Relaxed structures: amorphous Ge16Sb5Se50Te29

A learned potential made each cell by melting and quenching, and DFT then relaxed it at 0 K.

A cell of the glass, with its volume free (Ge16Sb4Se50Te29), relaxed in r2SCAN+rVV10:
99
Lattice="14.7954 0 0 0 14.7954 0 0 0 14.7954" pbc="T T T"
Te 10.958 8.027 0.206
Se 9.516 13.792 0.332
Ge 1.15 4.087 0.557
Te 10.947 5.363 0.817
Ge 3.718 6.663 0.843
Se 5.779 13.899 1.059
Se 12.839 0.204 1.335
Se 8 10.405 1.251
Ge 6.932 8.361 1.543
Se 4.807 4.642 1.606
Ge 7.119 5.366 1.645
Se 1.462 6.205 1.643
Se 1.489 9.892 1.624
Se 8.422 3.389 1.837
Se 4.546 8.719 1.782
Se 2.224 12.204 1.859
Te 6.295 1.846 2.009
Se 1.303 2.344 2.223
Se 11.542 11.607 2.248
Te 14.219 9.61 3.138
Se 7.645 6.96 3.346
Sb 9.896 9.992 3.472
Te 0.551 13.235 3.486
Se 12.344 2.586 3.795
Sb 10.869 13.485 3.975
Te 0.057 3.359 4.133
Te 6.282 0.585 4.464
Se 12.129 6.113 4.605
Te 4.397 5.838 4.666
Se 8.893 12.026 4.76
Te 0.59 7.82 4.927
Te 3.268 9.629 4.971
Se 11.978 9.654 5.236
Se 4.914 11.609 5.26
Ge 11.557 4.019 5.518
Te 1.91 14.439 5.5
Se 9.247 3.766 5.785
Te 3.687 3.479 5.89
Se 12.56 12.736 5.891
Se 6.132 2.62 5.962
Ge 11.345 7.632 6.245
Te 4.59 7.814 6.627
Te 0.74 10.192 6.551
Se 9.077 7.614 6.789
Te 13.163 0.202 6.871
Se 1.131 5.368 6.91
Se 9.05 0.228 6.988
Ge 4.444 12.214 7.509
Se 12.485 3.649 7.726
Se 5.483 14.344 7.674
Se 6.587 5.222 7.788
Te 1.907 12.87 7.9
Sb 9.178 5.199 8.037
Se 7.696 11.225 8.022
Ge 13.833 5.567 8.106
Se 12.636 7.577 8.258
Te 10.588 11.275 8.323
Ge 7.647 13.54 8.279
Te 11.015 0.612 8.58
Se 1.444 8.857 8.597
Se 13.214 10.874 8.791
Ge 1.797 4.517 9.075
Se 1.941 2.135 9.243
Te 5.159 10.58 9.383
Ge 5.724 4.403 9.851
Se 3.678 5.669 9.884
Se 5.337 2.079 10.102
Se 9.232 2.909 10.163
Te 2.383 10.609 10.218
Se 14.76 5.416 10.302
Se 13.873 12.438 10.408
Te 14.595 1.616 10.524
Te 10.227 9.579 10.45
Se 8.169 14.037 10.582
Ge 7.543 1.546 10.887
Te 7.986 7.269 11.009
Se 10.485 6.325 11.549
Se 6.691 5.246 11.838
Se 13.727 8.854 11.903
Ge 13.066 11.126 12.268
Se 12.312 0.249 12.502
Te 10.487 11.261 12.612
Se 6.715 12.485 12.657
Se 4.634 9.113 12.758
Ge 0.613 2.325 12.935
Te 10.123 4.364 12.996
Te 3.363 6.967 13.069
Se 7.449 1.684 13.311
Te 3.029 11.093 13.322
Se 2.61 3.595 13.484
Se 1.244 0.257 13.974
Ge 13.853 14.185 14.128
Ge 7.4 14.254 14.127
Se 13.883 3.729 14.153
Se 14.18 11.842 14.256
Te 13.644 8.237 14.366
Sb 10.925 1.113 14.595
Se 7.378 6.813 14.575
Te 5.505 11.454 14.78

A cell of the glass, with its volume free (Ge16Sb6Se50Te29), relaxed in r2SCAN+rVV10:
101
Lattice="14.8213 0 0 0 14.8213 0 0 0 14.8213" pbc="T T T"
Se 9.119 11.296 0.011
Ge 7.161 0.159 0.092
Se 4.571 5.125 0.076
Ge 0.255 2.663 0.741
Se 5.822 13.091 0.796
Se 9.405 14.785 0.824
Te 9.702 4.091 0.901
Se 13.379 9.229 0.908
Se 14.127 0.514 1.078
Se 6.238 2.019 1.238
Se 13.541 4.362 1.255
Te 1.935 6.781 1.259
Ge 13.716 11.553 1.338
Te 10.542 6.661 1.427
Ge 1.411 14.209 1.36
Ge 7.711 11.971 1.838
Te 2.53 2.874 2.178
Se 1.011 12.093 2.353
Se 11.875 12.354 2.622
Te 14.517 7.757 2.682
Te 6.915 9.769 2.919
Se 2.524 0.52 3.164
Te 8.662 13.983 3.223
Te 3.918 7.336 3.866
Se 8.714 2.853 3.986
Te 11.733 5.439 4.315
Te 12.02 1.132 4.378
Se 7.813 6.486 4.489
Se 4.213 12.647 4.482
Se 5.421 1.385 4.723
Se 4.48 5.012 4.707
Se 14.445 1.501 4.87
Se 10.195 9.149 4.935
Te 12.682 12.012 4.999
Se 0.442 5.864 5.105
Te 12.767 9.239 5.189
Se 1.083 9.757 5.326
Te 5.853 10.778 5.314
Ge 9.942 6.87 5.508
Sb 10.702 3.205 5.738
Ge 1.983 7.525 5.657
Ge 7.393 2.14 5.787
Ge 5.432 14.143 5.834
Se 7.62 13.147 5.985
Ge 6.302 5.678 6.119
Se 8.541 0.458 7.008
Se 7.683 9.08 7.274
Te 0.196 0.809 7.379
Se 2.407 3.09 7.358
Se 6.85 3.787 7.452
Se 12.988 3.545 7.733
Te 5.485 7.626 7.708
Te 0.556 10.735 7.665
Se 2.313 12.505 7.659
Te 12.563 14.346 7.708
Sb 0.656 5.065 7.829
Se 9.736 6.259 7.811
Se 2.644 6.969 7.857
Se 4.183 11.054 8.135
Se 4.809 14.784 8.064
Te 13.486 7.533 8.358
Ge 11.861 5.456 8.562
Te 11.334 10.749 9.185
Ge 5.314 12.805 9.292
Se 7.691 12.449 9.429
Ge 7.717 10.042 9.476
Ge 2.554 2.948 9.774
Te 8.923 2.503 9.98
Te 1.884 0.484 10.304
Ge 12.831 13.976 10.271
Se 1.227 4.737 10.497
Se 9.735 9.346 10.553
Se 4.775 2.825 10.674
Se 1.113 8.755 10.689
Se 14.761 12.594 10.685
Se 10.846 12.771 10.749
Se 5.937 9.336 10.832
Se 11.634 5.121 10.918
Te 5.578 5.257 10.914
Te 8.953 5.084 10.952
Te 13.823 7.239 11.104
Se 12.849 1.204 11.378
Se 4.392 12.956 11.447
Te 9.665 1.022 12.168
Sb 13.95 10.794 12.449
Sb 6.379 11.495 12.366
Se 7.159 0.279 12.56
Sb 0.392 0.411 12.764
Ge 1.844 8.602 12.946
Se 0.844 2.969 13.298
Se 4.138 8.157 13.326
Te 6.695 4.988 13.425
Se 1.435 10.821 13.657
Se 0.668 6.721 13.786
Se 10.189 7.687 13.898
Se 13.057 12.605 14.134
Te 11.925 3.433 14.251
Te 8.043 8.997 14.342
Se 2.736 14.379 14.281
Te 4.781 10.39 14.427
Sb 4.193 2.546 14.552

A cell of the glass, with its volume free (Ge16Sb4Se50Te29), relaxed in r2SCAN+rVV10:
99
Lattice="14.7564 0 0 0 14.7564 0 0 0 14.7564" pbc="T T T"
Te 0.088 12.469 0.116
Se 1.406 5.572 0.259
Te 0.132 7.849 0.265
Ge 9.63 13.408 0.284
Te 13.108 14.551 0.548
Te 14.097 4.109 0.59
Te 7.624 6.577 0.788
Te 3.651 12.381 1.425
Se 9.218 0.66 1.484
Ge 8.752 8.754 1.684
Se 10.284 12.037 2.102
Te 5.216 14.612 2.228
Te 11.208 3.319 2.284
Se 5.859 3.622 2.685
Se 11.08 6.028 2.717
Ge 6.299 5.967 2.94
Te 14.049 11.193 2.854
Se 10.697 8.61 3.043
Se 7.283 10.07 2.979
Se 4.365 7.362 3.14
Se 1.348 9.655 3.133
Ge 10.025 14.067 3.322
Te 14.735 3.378 3.377
Te 2.397 5.715 3.352
Te 0.697 13.571 3.522
Se 2.081 1.882 3.604
Se 12.119 0.334 3.904
Ge 9.723 5.579 4.648
Te 9.714 3.014 4.678
Se 8.18 14.406 4.74
Se 7.514 6.479 4.929
Te 2.787 10.894 4.956
Te 5.719 2.815 5.079
Se 14.11 7.347 5.086
Sb 8.729 9.531 5.101
Se 10.54 11.482 5.355
Ge 3.118 2.992 5.514
Se 2.371 5.193 5.888
Se 3.361 8.818 6.238
Ge 8.685 12.653 6.234
Te 0.091 13.303 6.157
Te 12.779 0.458 6.36
Te 12.998 5.438 6.364
Se 6.906 11.147 6.354
Se 10.723 6.543 6.601
Sb 3.357 14.344 6.615
Te 14.126 9.236 6.797
Se 5.964 14.636 7.262
Se 2.632 1.881 7.562
Te 1.643 8.644 8.176
Se 9.232 13.809 8.244
Se 7.055 2.713 8.314
Se 11.382 2.896 8.654
Te 8.217 4.951 8.75
Se 9.342 9.824 8.674
Se 12.782 11.822 8.686
Se 3.102 12.963 8.831
Se 14.544 0.418 9.105
Ge 5.306 13.717 9.319
Te 0.26 4.491 9.369
Se 4.292 5.955 9.392
Ge 8.655 11.947 9.519
Ge 13.458 2.468 9.709
Ge 11.308 10.422 9.904
Se 6.401 11.771 10.203
Te 12.692 13.884 10.405
Ge 6.385 5.592 10.459
Ge 6.998 2.02 10.618
Se 3.961 9.486 10.913
Se 5.087 0.654 10.973
Sb 10.504 3.149 11.164
Se 12.232 8.655 11.155
Se 1.923 3.636 11.269
Ge 2.876 5.816 11.338
Se 0.923 7.204 11.348
Se 0.529 10.961 11.254
Se 9.006 1.006 11.385
Se 7.273 7.609 11.378
Se 10.185 11.975 11.394
Se 12.749 1.939 11.922
Se 6.509 3.844 12.088
Ge 1.929 9.23 12.104
Ge 5.27 8.258 12.489
Te 1.553 14.002 12.74
Te 13.281 10.431 12.751
Se 12.92 5.452 13.032
Sb 7.941 10.506 12.955
Se 4.162 6.296 13.304
Te 3.852 12.375 13.516
Se 11.411 13.949 13.536
Se 7.632 12.925 13.884
Te 3.457 2.69 14.05
Te 10.64 5.865 13.967
Se 5.773 9.704 14.294
Se 1.527 1.142 14.487
Se 2.07 9.381 14.512
Se 9.842 9.636 14.491
Te 5.61 0.975 14.594
Se 9.976 3.525 14.661

A cell of the glass, with its volume free (Ge16Sb6Se50Te29), relaxed in r2SCAN+rVV10:
101
Lattice="14.841 0 0 0 14.841 0 0 0 14.841" pbc="T T T"
Se 0.048 1.266 0.148
Ge 11.924 6.345 0.22
Se 0.183 11.24 0.26
Te 7.893 11.159 0.259
Te 4.763 7.146 0.645
Te 8.29 14.013 0.677
Se 11.159 2.046 0.938
Te 7.084 2.797 1.075
Te 2.705 2.968 1.143
Ge 13.414 9.642 1.087
Ge 13.428 2.834 1.178
Te 7.59 5.681 1.242
Se 2.323 8.086 1.198
Sb 4.734 12.953 1.674
Se 11.541 10.856 1.952
Se 11.012 6.93 2.221
Se 13.507 14.083 2.354
Ge 11.478 0.391 2.632
Se 0.539 5.505 2.819
Te 8.186 10.133 2.784
Se 4.214 4.048 2.87
Se 9.435 13.984 2.927
Se 2.517 12.447 3.002
Ge 5.222 7.701 3.135
Se 14.613 8.743 3.067
Se 5.148 0.2 3.209
Se 5.781 10.011 3.607
Te 13.887 3.484 3.711
Se 6.927 6.158 3.734
Sb 10.421 3.78 3.771
Ge 2.577 5.296 4.086
Ge 12.192 10.723 4.269
Se 14.564 10.873 4.267
Se 1.598 1.1 4.4
Sb 13.039 6.964 4.387
Ge 3.258 14.22 4.351
Se 8.058 2.794 4.455
Se 3.387 7.479 4.639
Se 11.672 1.613 4.68
Te 13.796 13.801 4.998
Se 11.387 8.785 5.347
Se 11.501 12.661 5.475
Se 7.286 13.989 6.09
Ge 2.656 2.25 6.229
Se 5.042 2.15 6.21
Se 1.916 4.486 6.239
Se 10.622 4.859 6.173
Se 0.126 7.241 6.245
Te 7.587 7.626 6.417
Ge 8.498 3.829 6.539
Se 8.916 10.505 6.496
Se 3.5 13.432 6.591
Ge 5.343 14.831 7.17
Se 6.774 5.307 7.28
Ge 7.639 12.121 7.521
Se 8.372 2.038 8.115
Sb 13.723 8.443 8.109
Te 14.506 13.816 8.101
Se 1.996 1.445 8.393
Te 0.929 10.45 8.422
Te 13.132 1.456 8.612
Se 5.572 11.506 8.619
Se 12.739 12.083 8.686
Se 2.958 8.935 8.849
Te 7.916 8.713 8.95
Te 1.04 3.659 9.354
Se 5.408 0.333 9.542
Se 8.731 12.938 9.517
Se 3.187 4.926 9.82
Se 14.832 6.915 9.893
Te 11.135 0.544 10.097
Te 8.11 3.69 10.113
Te 10.567 7.38 10.135
Ge 6.446 13.122 10.105
Te 6.002 7.122 10.287
Te 13.604 11.141 10.959
Ge 3.183 9.658 11.092
Se 2.926 12.105 11.094
Te 12.814 6.084 11.323
Te 9.778 9.562 11.68
Te 0.166 14.486 11.747
Se 2.995 1.596 11.993
Sb 4.234 3.862 11.991
Se 5.252 8.854 12.009
Te 8.779 1.977 12.202
Se 1.329 8.761 12.289
Se 6.495 12.799 12.444
Sb 0.585 2.415 12.576
Te 11.526 12.047 12.567
Te 12.473 14.826 12.65
Te 8.393 5.745 12.879
Ge 4.174 12.55 13.052
Se 10.761 4.872 13.545
Se 6.559 1.953 13.602
Te 2.368 4.827 13.927
Se 13.065 8.212 14.038
Te 8.716 8.265 13.953
Ge 1.898 9.716 14.4
Se 4.132 10.604 14.435
Se 3.654 14.321 14.518
Se 13.751 4.787 14.725

A cell of the glass, with its volume free (Ge16Sb4Se50Te29), relaxed in r2SCAN+rVV10:
99
Lattice="14.6765 0 0 0 14.6765 0 0 0 14.6765" pbc="T T T"
Se 5.816 8.349 0.13
Se 14.441 10.676 0.133
Ge 13.182 12.757 0.077
Te 0.683 7.634 0.346
Ge 7.776 9.727 0.325
Te 2.321 5.411 0.408
Se 3.575 11.526 0.42
Te 7.776 4.279 0.462
Te 3.995 0.93 0.939
Ge 2.497 13.553 0.941
Se 8.163 1.036 1.079
Se 11.929 1.05 1.238
Te 14.527 4.565 1.486
Se 8.833 13.534 1.797
Te 5.336 4.817 2.288
Se 12.457 12.171 2.324
Te 0.252 1.93 2.394
Te 4.932 7.662 2.435
Se 1.374 8.916 2.511
Se 8.046 10.434 2.626
Ge 11.025 14.001 2.637
Se 1.265 13.27 2.956
Se 9.22 4.773 3.132
Te 9.049 7.331 3.067
Te 11.648 3.731 3.279
Se 5.325 13.099 3.691
Te 5.778 10.432 3.78
Se 2.202 2.501 3.943
Te 0.958 7.256 4.375
Ge 3.104 12.73 4.39
Te 5.533 2.001 4.71
Se 5.959 4.511 4.776
Te 8.176 1.216 4.872
Se 3.292 6.269 4.851
Se 10.98 14.352 4.987
Se 2.813 10.451 5.11
Te 12.439 5.544 5.152
Te 13.287 0.929 5.35
Se 7.887 7.687 5.354
Se 11.329 9.143 5.586
Se 13.975 11.524 5.683
Se 8.563 11.634 6.247
Te 1.305 2.35 6.351
Ge 9.167 9.342 6.538
Se 2.522 13.732 6.487
Ge 1.422 11.617 6.733
Se 9.113 4.731 6.916
Ge 8.289 2.522 7.134
Te 0.495 4.905 7.065
Sb 3.479 7.431 7.229
Ge 12.815 10.108 7.176
Te 11.569 4.331 7.454
Se 5.892 6.663 7.807
Se 14.113 8.178 7.861
Te 13.641 0.048 8.033
Se 6.171 14.171 7.951
Se 6.125 2.926 8.121
Ge 7.198 12.044 8.164
Se 5.419 10.499 8.411
Se 2.534 5.37 8.547
Te 11.291 13.439 8.545
Se 9.669 1.429 8.737
Se 9.019 8.86 8.862
Ge 6.663 8.563 9.02
Se 1.719 11.256 9.047
Se 12.114 11.079 9.179
Ge 7.8 0.116 9.587
Ge 0.682 9.155 9.621
Se 2.958 0.79 9.927
Te 0.619 1.964 10.133
Se 8.485 12.56 10.129
Ge 6.959 3.513 10.317
Se 8.736 5.111 10.297
Te 12.649 5.793 10.497
Se 2.439 7.873 10.59
Se 12.514 3.242 10.695
Se 6.157 8.282 11.281
Se 13.831 9.385 11.424
Se 7.146 1.403 11.468
Se 5.269 4.598 11.671
Se 0.549 12.937 11.734
Se 9.917 8.215 12.136
Se 4.855 13.416 12.105
Te 1.508 3.662 12.237
Te 3.092 9.834 12.165
Te 10.868 0.058 12.276
Sb 7.859 6.545 12.274
Te 3.447 0.915 12.509
Ge 0.677 10.705 12.649
Se 13.038 6.014 13.076
Sb 13.479 3.478 13.249
Se 7.377 11.27 13.289
Se 11.271 12.454 13.287
Se 5.771 3.361 13.637
Se 10.063 3.662 13.74
Te 0.619 14.428 13.799
Ge 10.078 1.42 14.37
Sb 5.733 13.01 14.5
Te 10.122 8.555 14.638

A cell of the glass, with its volume free (Ge16Sb6Se50Te29), relaxed in r2SCAN+rVV10:
101
Lattice="14.85 0 0 0 14.85 0 0 0 14.85" pbc="T T T"
Se 14.217 2.099 0.011
Se 1.068 5.72 0.118
Se 1.744 13.752 0.07
Se 5.556 14.191 0.288
Ge 1.547 1.263 0.45
Sb 13.76 12.136 0.514
Ge 7.728 5.498 0.773
Ge 10.737 5.81 0.889
Se 11.566 10.815 1.097
Se 10.197 14.288 1.399
Se 5.715 6.489 1.494
Se 12.594 7.098 1.611
Se 9.157 1.488 1.718
Te 4.356 4.371 1.896
Te 14.372 5.303 2.04
Ge 2.269 13.063 2.315
Te 4.946 12.996 2.439
Se 9.26 4.835 2.53
Te 12.57 14.772 2.48
Se 2.223 1.875 2.627
Se 1.404 10.934 2.83
Se 11.862 2.293 3.33
Se 4.742 9.75 3.48
Te 8.471 11.748 3.453
Te 5.322 1.178 3.69
Te 7.305 9.292 3.667
Te 0.896 14.68 3.884
Se 5.434 3.77 4.143
Se 2.259 6.9 4.254
Sb 11.375 8.451 4.315
Se 13.963 8.459 4.36
Te 14.285 12.064 4.446
Te 7.815 0.772 5.006
Te 13.75 2.573 5.029
Ge 3.96 8.241 5.15
Se 11.285 6.04 5.405
Te 8.743 6.139 5.428
Se 3.69 12.532 5.821
Te 11.888 13.595 5.767
Te 7.785 13.076 5.873
Se 5.605 6.714 5.954
Te 3.326 1.872 6.276
Te 2.266 5.262 6.271
Se 11.338 9.993 6.442
Se 0.166 11.415 6.792
Sb 13.765 9.141 6.862
Te 12.542 1.12 7.098
Se 2.953 9.1 7.137
Te 14.513 5.061 7.265
Se 6.672 10.309 7.267
Ge 3.403 14.353 7.325
Ge 4.393 10.941 7.46
Se 8.768 7.245 7.816
Ge 6.527 7.972 7.766
Te 6.174 3.865 7.932
Te 11.471 4.417 8.278
Se 1.204 14.303 8.259
Se 2.352 2.716 8.546
Se 5.476 14.42 8.505
Te 11.937 13.073 8.63
Se 9.042 1.229 9.241
Sb 12.297 7.026 9.192
Ge 4.332 3.339 9.694
Se 14.678 6.116 9.702
Sb 3.141 7.002 9.812
Se 3.954 11.12 9.803
Te 9.502 12.563 9.763
Ge 7.405 2.829 9.909
Se 5.737 7.373 9.92
Te 0.86 10.701 10.244
Se 12.378 3.018 10.258
Ge 1.111 13.343 10.438
Ge 4.795 13.273 10.428
Te 9.767 9.859 10.636
Se 13.203 10.154 10.585
Ge 10.197 2.429 10.965
Se 8.825 4.354 11.059
Se 5.611 2.008 11.234
Se 3.523 4.903 11.284
Se 11.294 6.673 11.581
Se 3.005 14.226 11.615
Se 6.724 13.329 11.788
Te 14.343 14.848 11.838
Te 7.332 9.377 11.967
Se 2.369 7.943 12.205
Se 13.245 6.987 12.829
Se 10.019 1.016 12.874
Ge 13.142 9.395 12.895
Te 12.566 13.108 12.96
Sb 0.603 3.736 13.23
Se 3.679 11.252 13.321
Te 4.344 8.748 13.564
Se 2.827 2.459 13.7
Se 10.984 10.181 13.684
Ge 5.791 12.28 13.725
Se 7.302 3.61 14.276
Se 11.421 4.044 14.322
Se 0.07 10.028 14.303
Ge 9.493 2.651 14.499
Se 9.127 7.166 14.628
Te 7.436 10.453 14.56
